Relaxed structures: Fm-3m TaN(100) on I41/amd HfSiO4(110)

6 cells of TaN(100) on 2 of HfSiO4(110), with [011] along [001]; the film is strained by −0.4% and −3.9% in the plane and +1.3% along its normal. The learned potential PET-MAD placed the film on the substrate, for up to three pairs of terminations. DFT then relaxed up to 6 Å on each side of the interface, with the rest of the substrate held and the rest of the film rigid, and the same atoms of each slab alone.

The strained slab of Fm-3m TaN(100) alone (36 N and 36 Ta atoms), relaxed in r2SCAN+rVV10:
72
Lattice="3.2248 5.0152 0 -7.7998 5.0152 0 0 0 25.6" pbc="T T F"
N -0.001 0.003 6.873
N -2.601 1.673 6.885
N 1.611 2.51 6.87
N -5.201 3.347 6.886
N -0.989 4.183 6.881
N -3.588 5.853 6.883
Ta -0.491 2.091 7.312
Ta -3.095 3.764 7.318
Ta 1.119 4.596 7.312
Ta -5.697 5.439 7.313
Ta -1.482 6.27 7.318
Ta -4.087 7.944 7.313
Ta 0 0.006 9.237
Ta -2.602 1.679 9.242
Ta 1.612 2.513 9.239
Ta -5.199 3.347 9.243
Ta -0.989 4.183 9.241
Ta -3.587 5.859 9.241
N -0.494 2.095 9.52
N -3.095 3.768 9.524
N 1.118 4.603 9.516
N -5.693 5.438 9.517
N -1.481 6.274 9.524
N -4.082 7.947 9.519
N 0.003 0.004 11.458
N -2.597 1.675 11.467
N 1.615 2.511 11.463
N -5.197 3.347 11.468
N -0.983 4.181 11.464
N -3.586 5.856 11.464
Ta -0.49 2.09 11.846
Ta -3.09 3.768 11.845
Ta 1.123 4.601 11.844
Ta -5.691 5.436 11.845
Ta -1.478 6.268 11.846
Ta -4.079 7.947 11.846
Ta -0.014 0.011 13.798
Ta -2.614 1.682 13.798
Ta 1.598 2.518 13.798
Ta -5.214 3.354 13.798
Ta -1.002 4.19 13.798
Ta -3.602 5.862 13.798
N -0.51 2.1 14.079
N -3.11 3.772 14.079
N 1.102 4.608 14.079
N -5.71 5.443 14.079
N -1.498 6.279 14.079
N -4.098 7.951 14.079
N 0.004 0.011 16.058
N -2.595 1.682 16.058
N 1.617 2.518 16.058
N -5.195 3.354 16.058
N -0.983 4.19 16.058
N -3.583 5.862 16.058
Ta -0.489 2.101 16.332
Ta -3.089 3.773 16.332
Ta 1.124 4.609 16.332
Ta -5.689 5.444 16.332
Ta -1.476 6.28 16.332
Ta -4.076 7.952 16.332
Ta -0.011 0.009 18.27
Ta -2.611 1.681 18.27
Ta 1.602 2.517 18.27
Ta -5.211 3.352 18.27
Ta -0.998 4.188 18.27
Ta -3.598 5.86 18.27
N -0.504 2.098 18.647
N -3.104 3.77 18.647
N 1.108 4.606 18.647
N -5.704 5.442 18.647
N -1.492 6.278 18.647
N -4.092 7.949 18.647
